Relaxed structures from a DFT study of Pt on Ir's site at the 1/2⟨110⟩ 60° dislocation in Ir (Fm-3m)

They can include metastable forms and reference structures, such as a clean host or a free molecule. Learned potentials proposed many of the starting structures, and made any amorphous part.

The defect in the dipole's cell (Ir629Pt), relaxed in PBEsol with the first 423 atoms held:
630
Lattice="41.2196 0 -0.6772 1.2199 26.5685 0.7014 0 0 8.1259" pbc="T T T"
Ir 24.336 1.26 -0.314
Ir 26.027 3.374 -0.24
Ir 32.51 5.323 -0.163
Ir 27.737 5.492 -0.171
Ir 22.82 5.698 -0.175
Ir 40.429 3.069 -0.131
Ir 37.247 5.254 -0.142
Ir 34.148 7.5 -0.118
Ir 38.822 7.468 -0.115
Ir 29.502 7.641 -0.119
Ir 24.94 7.872 -0.109
Ir 20.484 8.04 -0.073
Ir 35.735 9.694 -0.085
Ir 40.367 9.702 -0.11
Ir 31.114 9.81 -0.072
Ir 26.536 10.019 -0.053
Ir 16.011 7.983 0.024
Ir 21.998 10.23 -0.01
Ir 28.119 12.183 -0.007
Ir 23.564 12.403 0.025
Ir 17.475 10.246 0.074
Ir 19.005 12.484 0.07
Ir 25.146 14.57 0.064
Ir 15.953 14.682 0.139
Ir 20.551 14.695 0.09
Ir 22.118 16.889 0.12
Ir 12.946 10.178 0.213
Ir 14.444 12.432 0.158
Ir 11.351 14.57 0.23
Ir 23.715 19.074 0.159
Ir 11.497 7.925 0.259
Ir 9.859 12.287 0.304
Ir 23.893 25.694 0.313
Ir 8.376 9.992 0.387
Ir 5.27 12.09 0.448
Ir 6.76 14.384 0.36
Ir 2.274 7.549 0.544
Ir 6.922 7.704 0.468
Ir 3.773 9.811 0.503
Ir 2.463 0.949 0.604
Ir 3.997 3.19 0.607
Ir 0.762 5.301 0.563
Ir 5.506 5.436 0.586
Ir 0.671 11.952 0.553
Ir 7.292 1.122 0.678
Ir 8.803 3.365 0.669
Ir 10.305 5.602 0.677
Ir 12.145 1.304 0.775
Ir 17.028 1.386 0.948
Ir 13.699 3.519 0.879
Ir 21.9 1.357 1.022
Ir 18.641 3.585 1.041
Ir 23.597 3.489 1.104
Ir 15.245 5.711 1.092
Ir 34.88 5.274 1.2
Ir 39.614 5.263 1.228
Ir 30.131 5.398 1.186
Ir 25.317 5.599 1.183
Ir 20.22 5.746 1.175
Ir 36.484 7.469 1.239
Ir 41.159 7.496 1.235
Ir 31.819 7.558 1.235
Ir 27.206 7.746 1.238
Ir 18.258 8.008 1.315
Ir 22.705 7.995 1.259
Ir 33.421 9.737 1.276
Ir 38.051 9.682 1.26
Ir 28.818 9.905 1.289
Ir 24.265 10.141 1.319
Ir 19.733 10.259 1.379
Ir 25.842 12.299 1.363
Ir 21.284 12.469 1.398
Ir 22.851 14.649 1.43
Ir 5.482 23.209 1.39
Ir 6.988 25.452 1.382
Ir 13.752 7.978 1.495
Ir 15.216 10.219 1.49
Ir 16.726 12.467 1.462
Ir 13.652 14.636 1.533
Ir 18.251 14.704 1.465
Ir 24.428 16.827 1.468
Ir 15.171 16.891 1.512
Ir 19.802 16.921 1.481
Ir 12.038 19.034 1.535
Ir 16.707 19.131 1.51
Ir 21.382 19.122 1.511
Ir 8.789 21.141 1.481
Ir 13.537 21.285 1.504
Ir 18.272 21.353 1.531
Ir 10.291 23.387 1.456
Ir 15.081 23.522 1.514
Ir 11.82 25.629 1.454
Ir 12.154 12.372 1.579
Ir 9.054 14.484 1.645
Ir 10.546 16.768 1.584
Ir 7.398 18.868 1.626
Ir 23.007 21.306 1.554
Ir 19.867 23.557 1.579
Ir 16.652 25.742 1.564
Ir 21.483 25.749 1.647
Ir 9.222 7.81 1.74
Ir 10.664 10.097 1.656
Ir 7.565 12.187 1.735
Ir 5.95 16.577 1.71
Ir 6.079 9.893 1.807
Ir 4.466 14.286 1.794
Ir 1.602 3.119 1.934
Ir 3.131 5.362 1.928
Ir 4.603 7.618 1.871
Ir 1.461 9.747 1.895
Ir 2.972 12.011 1.86
Ir 4.875 1.031 1.997
Ir 6.399 3.274 1.99
Ir 7.892 5.521 1.958
Ir 9.719 1.218 2.072
Ir 11.224 3.461 2.081
Ir 14.583 1.353 2.225
Ir 19.468 1.397 2.347
Ir 16.165 3.555 2.34
Ir 12.782 5.647 2.277
Ir 24.336 1.26 2.395
Ir 21.138 3.581 2.435
Ir 26.027 3.374 2.469
Ir 32.51 5.323 2.546
Ir 27.737 5.492 2.538
Ir 17.706 5.741 2.507
Ir 22.82 5.698 2.534
Ir 40.429 3.069 2.577
Ir 37.247 5.254 2.567
Ir 34.148 7.5 2.59
Ir 38.822 7.468 2.594
Ir 29.502 7.641 2.589
Ir 24.94 7.872 2.6
Ir 20.484 8.04 2.636
Ir 35.735 9.694 2.624
Ir 40.367 9.702 2.598
Ir 31.114 9.81 2.636
Ir 16.011 7.983 2.732
Ir 26.536 10.019 2.656
Ir 21.998 10.23 2.698
Ir 28.119 12.183 2.702
Ir 23.564 12.403 2.733
Ir 4.559 25.355 2.693
Ir 17.475 10.246 2.783
Ir 19.005 12.484 2.778
Ir 25.146 14.57 2.772
Ir 15.953 14.682 2.848
Ir 20.551 14.695 2.799
Ir 17.486 16.921 2.847
Ir 22.118 16.889 2.828
Ir 6.395 21.055 2.807
Ir 11.166 21.22 2.848
Ir 7.888 23.301 2.78
Ir 12.688 23.464 2.837
Ir 9.407 25.544 2.772
Ir 12.946 10.178 2.922
Ir 14.444 12.432 2.867
Ir 11.351 14.57 2.938
Ir 12.857 16.839 2.896
Ir 9.711 18.96 2.923
Ir 14.371 19.093 2.871
Ir 19.045 19.142 2.863
Ir 23.715 19.074 2.867
Ir 15.905 21.333 2.87
Ir 20.639 21.343 2.898
Ir 17.475 23.554 2.904
Ir 14.233 25.7 2.857
Ir 11.497 7.925 2.968
Ir 9.859 12.287 3.013
Ir 8.244 16.68 2.993
Ir 22.258 23.529 2.953
Ir 23.893 25.694 3.022
Ir 19.07 25.762 2.969
Ir 8.376 9.992 3.096
Ir 6.76 14.384 3.069
Ir 5.106 18.754 3.079
Ir 6.922 7.704 3.177
Ir 3.773 9.811 3.212
Ir 5.27 12.09 3.156
Ir 2.463 0.949 3.312
Ir 3.997 3.19 3.316
Ir 0.762 5.301 3.272
Ir 5.506 5.436 3.295
Ir 2.274 7.549 3.253
Ir 0.671 11.952 3.262
Ir 7.292 1.122 3.386
Ir 8.803 3.365 3.377
Ir 10.305 5.602 3.386
Ir 12.145 1.304 3.484
Ir 13.699 3.519 3.587
Ir 17.028 1.386 3.657
Ir 21.9 1.357 3.731
Ir 18.641 3.585 3.749
Ir 23.597 3.489 3.813
Ir 15.245 5.711 3.801
Ir 34.88 5.274 3.908
Ir 39.614 5.263 3.937
Ir 30.131 5.398 3.894
Ir 25.317 5.599 3.892
Ir 20.22 5.746 3.883
Ir 36.484 7.469 3.947
Ir 41.159 7.496 3.944
Ir 31.819 7.558 3.943
Ir 27.206 7.746 3.947
Ir 18.258 8.008 4.023
Ir 22.705 7.995 3.968
Ir 33.421 9.737 3.985
Ir 38.051 9.682 3.968
Ir 28.818 9.905 3.998
Ir 24.265 10.141 4.028
Ir 19.733 10.259 4.088
Ir 25.842 12.299 4.071
Ir 21.284 12.469 4.106
Ir 22.851 14.649 4.139
Ir 5.482 23.209 4.098
Ir 6.988 25.452 4.091
Ir 13.752 7.978 4.203
Ir 15.216 10.219 4.199
Ir 16.726 12.467 4.17
Ir 13.652 14.636 4.241
Ir 18.251 14.704 4.174
Ir 24.428 16.827 4.177
Ir 15.171 16.891 4.221
Ir 19.802 16.921 4.19
Ir 12.038 19.034 4.244
Ir 16.707 19.132 4.218
Ir 21.382 19.122 4.219
Ir 8.789 21.141 4.19
Ir 13.537 21.285 4.213
Ir 18.272 21.353 4.239
Ir 10.291 23.387 4.164
Ir 15.081 23.522 4.222
Ir 11.82 25.629 4.163
Ir 12.154 12.372 4.288
Ir 10.546 16.768 4.292
Ir 7.398 18.868 4.335
Ir 23.007 21.306 4.263
Ir 19.867 23.557 4.287
Ir 16.652 25.742 4.273
Ir 9.222 7.81 4.449
Ir 10.664 10.097 4.365
Ir 7.565 12.187 4.444
Ir 9.054 14.484 4.353
Ir 5.95 16.577 4.419
Ir 21.483 25.749 4.355
Ir 6.079 9.893 4.516
Ir 4.466 14.286 4.503
Ir 1.602 3.119 4.642
Ir 3.131 5.362 4.637
Ir 4.603 7.618 4.579
Ir 1.461 9.747 4.604
Ir 2.972 12.011 4.569
Ir 4.875 1.031 4.705
Ir 6.399 3.274 4.699
Ir 7.892 5.521 4.667
Ir 9.719 1.218 4.78
Ir 11.224 3.461 4.79
Ir 14.583 1.353 4.933
Ir 16.165 3.555 5.048
Ir 12.782 5.647 4.985
Ir 24.336 1.26 5.103
Ir 19.468 1.397 5.056
Ir 21.138 3.581 5.144
Ir 26.027 3.374 5.178
Ir 27.737 5.492 5.246
Ir 17.706 5.741 5.216
Ir 22.82 5.698 5.243
Ir 40.429 3.069 5.286
Ir 32.51 5.323 5.254
Ir 37.247 5.254 5.275
Ir 34.148 7.5 5.299
Ir 38.822 7.468 5.302
Ir 29.502 7.641 5.298
Ir 24.94 7.872 5.308
Ir 20.484 8.04 5.344
Ir 35.735 9.694 5.333
Ir 40.367 9.702 5.307
Ir 31.114 9.81 5.345
Ir 16.011 7.983 5.441
Ir 26.536 10.019 5.365
Ir 21.998 10.23 5.407
Ir 28.119 12.183 5.411
Ir 23.564 12.403 5.442
Ir 4.559 25.355 5.402
Ir 17.475 10.246 5.492
Ir 19.005 12.484 5.487
Ir 25.146 14.57 5.481
Ir 20.551 14.695 5.508
Ir 22.118 16.889 5.537
Ir 6.395 21.055 5.516
Ir 7.888 23.301 5.489
Ir 12.688 23.464 5.546
Ir 9.407 25.544 5.481
Ir 12.946 10.178 5.63
Ir 14.444 12.432 5.576
Ir 11.351 14.57 5.647
Ir 15.953 14.682 5.556
Ir 12.857 16.839 5.605
Ir 17.486 16.921 5.556
Ir 9.711 18.96 5.631
Ir 14.371 19.093 5.58
Ir 19.045 19.142 5.572
Ir 23.715 19.074 5.576
Ir 11.166 21.22 5.557
Ir 15.905 21.333 5.579
Ir 20.639 21.343 5.607
Ir 17.475 23.554 5.613
Ir 14.233 25.7 5.565
Ir 11.497 7.925 5.676
Ir 9.859 12.287 5.722
Ir 8.244 16.68 5.702
Ir 22.258 23.529 5.662
Ir 23.893 25.694 5.73
Ir 19.07 25.762 5.678
Ir 8.376 9.992 5.804
Ir 6.76 14.384 5.778
Ir 5.106 18.754 5.788
Ir 6.922 7.704 5.885
Ir 3.773 9.811 5.921
Ir 5.27 12.09 5.865
Ir 2.463 0.949 6.021
Ir 3.997 3.19 6.024
Ir 0.762 5.301 5.981
Ir 5.506 5.436 6.003
Ir 2.274 7.549 5.961
Ir 0.671 11.952 5.971
Ir 7.292 1.122 6.095
Ir 8.803 3.365 6.086
Ir 10.305 5.602 6.094
Ir 12.145 1.304 6.192
Ir 13.699 3.519 6.296
Ir 17.028 1.386 6.366
Ir 21.9 1.357 6.439
Ir 23.597 3.489 6.521
Ir 18.641 3.585 6.458
Ir 15.245 5.711 6.509
Ir 34.88 5.274 6.617
Ir 39.614 5.263 6.645
Ir 30.131 5.398 6.603
Ir 25.317 5.599 6.6
Ir 20.22 5.746 6.592
Ir 36.484 7.469 6.656
Ir 41.159 7.496 6.652
Ir 31.819 7.558 6.652
Ir 27.206 7.746 6.655
Ir 18.258 8.008 6.732
Ir 22.705 7.995 6.677
Ir 33.421 9.737 6.694
Ir 38.051 9.682 6.677
Ir 28.818 9.905 6.707
Ir 24.265 10.141 6.737
Ir 19.733 10.259 6.796
Ir 25.842 12.299 6.78
Ir 21.284 12.469 6.815
Ir 22.851 14.649 6.848
Ir 5.482 23.209 6.807
Ir 6.988 25.452 6.799
Ir 13.752 7.978 6.912
Ir 15.216 10.219 6.908
Ir 16.726 12.467 6.879
Ir 18.251 14.704 6.882
Ir 24.428 16.827 6.886
Ir 15.171 16.891 6.929
Ir 19.802 16.921 6.899
Ir 16.707 19.132 6.927
Ir 21.382 19.122 6.928
Ir 8.789 21.141 6.899
Ir 13.537 21.285 6.922
Ir 18.272 21.353 6.948
Ir 10.291 23.387 6.873
Ir 15.081 23.522 6.931
Ir 11.82 25.629 6.871
Ir 12.154 12.372 6.997
Ir 13.652 14.636 6.95
Ir 10.546 16.768 7.001
Ir 7.398 18.868 7.043
Ir 12.038 19.034 6.952
Ir 23.007 21.306 6.971
Ir 19.867 23.557 6.996
Ir 16.652 25.742 6.982
Ir 10.664 10.097 7.074
Ir 9.054 14.484 7.062
Ir 5.95 16.577 7.128
Ir 21.483 25.749 7.064
Ir 9.222 7.81 7.158
Ir 6.079 9.893 7.224
Ir 7.565 12.187 7.153
Ir 4.466 14.286 7.211
Ir 3.131 5.362 7.346
Ir 4.603 7.618 7.288
Ir 1.461 9.747 7.313
Ir 2.972 12.011 7.277
Ir 4.875 1.031 7.414
Ir 1.602 3.119 7.351
Ir 6.399 3.274 7.407
Ir 7.892 5.521 7.376
Ir 9.719 1.218 7.489
Ir 11.224 3.461 7.498
Ir 14.583 1.353 7.642
Ir 12.782 5.647 7.694
Ir 19.468 1.397 7.765
Ir 16.165 3.555 7.757
Ir 21.138 3.581 7.852
Ir 17.706 5.741 7.925
Ir 4.559 25.355 8.11
Ir 6.395 21.055 8.225
Ir 7.888 23.301 8.198
Ir 9.407 25.544 8.19
Ir 12.857 16.839 8.313
Ir 17.486 16.921 8.265
Ir 9.711 18.96 8.34
Ir 14.371 19.093 8.289
Ir 19.045 19.142 8.28
Ir 11.166 21.22 8.266
Ir 15.905 21.333 8.287
Ir 20.639 21.343 8.316
Ir 12.688 23.464 8.254
Ir 17.475 23.554 8.321
Ir 14.233 25.7 8.274
Ir 8.244 16.68 8.411
Ir 22.258 23.529 8.371
Ir 19.07 25.762 8.387
Ir 5.106 18.754 8.497
Ir 34.019 0.871 -0.26
Ir 29.189 1.042 -0.292
Ir 38.843 0.851 -0.191
Ir 35.643 3.056 -0.193
Ir 30.854 3.17 -0.223
Ir 37.292 11.901 -0.064
Ir 38.825 14.13 -0.053
Ir 40.341 16.375 -0.075
Ir 41.807 18.625 -0.058
Ir 32.692 11.983 -0.032
Ir 34.266 14.156 0.003
Ir 29.71 14.353 0.036
Ir 35.824 16.352 0.029
Ir 31.29 16.514 0.081
Ir 26.728 16.741 0.107
Ir 37.314 18.584 0.091
Ir 32.873 18.657 0.139
Ir 28.342 18.903 0.156
Pt 35.166 20.872 0.216
Ir 30.159 21.052 0.211
Ir 25.381 21.241 0.206
Ir 40.249 20.882 0.274
Ir 36.867 23.025 0.347
Ir 31.899 23.162 0.284
Ir 27.053 23.38 0.269
Ir 28.73 25.5 0.338
Ir 3.665 16.476 0.445
Ir 38.463 25.211 0.428
Ir 33.591 25.281 0.364
Ir 2.172 14.21 0.516
Ir 41.785 23.075 0.466
Ir 36.43 0.844 1.121
Ir 31.608 0.943 1.075
Ir 26.765 1.151 1.052
Ir 33.252 3.096 1.144
Ir 28.446 3.266 1.122
Ir 38.034 3.048 1.187
Ir 34.992 11.924 1.308
Ir 39.591 11.913 1.265
Ir 30.401 12.073 1.334
Ir 36.546 14.12 1.334
Ir 41.104 14.159 1.255
Ir 38.084 16.351 1.338
Ir 3.971 20.986 1.343
Ir 2.133 25.279 1.272
Ir 31.987 14.239 1.374
Ir 27.431 14.467 1.405
Ir 33.556 16.4 1.414
Ir 39.552 18.614 1.394
Ir 29.015 16.633 1.451
Ir 35.097 18.551 1.474
Ir 30.624 18.789 1.505
Ir 26.037 19 1.513
Ir 32.574 20.935 1.571
Ir 37.811 20.856 1.594
Ir 27.763 21.152 1.565
Ir 29.465 23.277 1.631
Ir 24.651 23.468 1.613
Ir 39.327 23.046 1.746
Ir 34.325 23.063 1.669
Ir 36.024 25.213 1.745
Ir 31.155 25.389 1.704
Ir 26.308 25.605 1.682
Ir 40.913 25.245 1.847
Ir 0.049 0.888 1.905
Ir 1.386 16.409 1.886
Ir 2.84 18.653 1.851
Ir 34.019 0.872 2.449
Ir 29.189 1.043 2.416
Ir 1.482 20.936 2.423
Ir 38.848 0.855 2.519
Ir 35.642 3.055 2.516
Ir 30.854 3.171 2.485
Ir 37.293 11.9 2.645
Ir 40.341 16.376 2.634
Ir 32.692 11.983 2.676
Ir 38.824 14.131 2.655
Ir 34.266 14.155 2.711
Ir 29.71 14.352 2.745
Ir 35.824 16.35 2.737
Ir 41.807 18.625 2.65
Ir 3.046 23.116 2.667
Ir 31.29 16.513 2.79
Ir 26.728 16.74 2.816
Ir 37.312 18.587 2.799
Ir 32.87 18.654 2.846
Ir 28.342 18.902 2.865
Ir 35.217 20.875 2.942
Ir 30.167 21.051 2.92
Ir 25.377 21.24 2.915
Ir 40.244 20.883 2.981
Ir 36.83 23.01 3.043
Ir 31.89 23.163 2.994
Ir 27.052 23.38 2.978
Ir 28.73 25.5 3.047
Ir 38.464 25.213 3.138
Ir 33.592 25.279 3.072
Ir 2.172 14.21 3.225
Ir 3.665 16.476 3.154
Ir 41.781 23.077 3.174
Ir 36.431 0.844 3.83
Ir 31.609 0.94 3.783
Ir 26.764 1.152 3.761
Ir 28.447 3.266 3.831
Ir 38.034 3.048 3.896
Ir 33.251 3.097 3.853
Ir 34.992 11.924 4.017
Ir 39.591 11.913 3.974
Ir 30.401 12.073 4.043
Ir 36.545 14.124 4.043
Ir 41.105 14.158 3.963
Ir 38.084 16.353 4.046
Ir 2.131 25.279 3.981
Ir 31.986 14.24 4.083
Ir 27.432 14.467 4.114
Ir 33.557 16.401 4.122
Ir 39.552 18.616 4.104
Ir 3.972 20.985 4.052
Ir 29.015 16.633 4.16
Ir 35.092 18.565 4.179
Ir 30.622 18.785 4.213
Ir 26.038 19.001 4.222
Ir 32.633 20.942 4.274
Ir 37.771 20.86 4.297
Ir 27.769 21.152 4.272
Ir 29.466 23.277 4.339
Ir 24.652 23.468 4.322
Ir 34.341 23.05 4.369
Ir 31.153 25.392 4.411
Ir 26.308 25.605 4.39
Ir 39.32 23.041 4.452
Ir 36.031 25.215 4.455
Ir 0.049 0.887 4.614
Ir 1.386 16.409 4.595
Ir 2.84 18.653 4.56
Ir 40.908 25.242 4.555
Ir 29.189 1.043 5.125
Ir 1.468 20.936 5.128
Ir 34.02 0.872 5.157
Ir 38.848 0.854 5.227
Ir 35.642 3.056 5.225
Ir 30.854 3.171 5.194
Ir 40.341 16.375 5.342
Ir 37.293 11.9 5.353
Ir 32.692 11.983 5.385
Ir 38.824 14.131 5.363
Ir 34.266 14.155 5.42
Ir 35.824 16.35 5.447
Ir 41.807 18.623 5.358
Ir 3.047 23.113 5.374
Ir 29.71 14.352 5.454
Ir 31.29 16.512 5.498
Ir 26.728 16.741 5.525
Ir 37.312 18.585 5.509
Ir 32.869 18.654 5.555
Ir 28.342 18.902 5.574
Ir 35.218 20.863 5.613
Ir 30.167 21.052 5.625
Ir 25.378 21.24 5.623
Ir 40.245 20.882 5.693
Ir 31.894 23.164 5.699
Ir 27.052 23.38 5.686
Ir 36.826 23.005 5.767
Ir 38.462 25.212 5.845
Ir 33.593 25.281 5.781
Ir 28.73 25.5 5.755
Ir 2.172 14.21 5.933
Ir 3.665 16.476 5.862
Ir 41.785 23.076 5.884
Ir 36.429 0.844 6.538
Ir 31.608 0.944 6.492
Ir 26.764 1.151 6.469
Ir 28.446 3.266 6.539
Ir 38.034 3.048 6.605
Ir 33.252 3.096 6.561
Ir 34.992 11.924 6.726
Ir 39.591 11.913 6.683
Ir 41.105 14.159 6.671
Ir 2.132 25.279 6.689
Ir 30.401 12.073 6.752
Ir 36.546 14.12 6.751
Ir 31.986 14.239 6.792
Ir 27.431 14.466 6.823
Ir 33.556 16.4 6.83
Ir 38.084 16.351 6.755
Ir 39.553 18.612 6.81
Ir 3.976 20.985 6.761
Ir 29.015 16.633 6.868
Ir 35.094 18.553 6.881
Ir 30.624 18.789 6.922
Ir 26.037 19 6.93
Ir 32.566 20.932 6.975
Ir 37.806 20.851 6.995
Ir 27.764 21.152 6.98
Ir 29.465 23.278 7.048
Ir 24.651 23.468 7.031
Ir 34.322 23.065 7.066
Ir 31.155 25.389 7.12
Ir 26.308 25.605 7.099
Ir 39.325 23.043 7.159
Ir 36.023 25.211 7.164
Ir 0.049 0.888 7.322
Ir 1.386 16.409 7.303
Ir 2.84 18.653 7.268
Ir 40.912 25.243 7.263
Ir 1.484 20.935 7.838
Ir 3.047 23.116 8.083
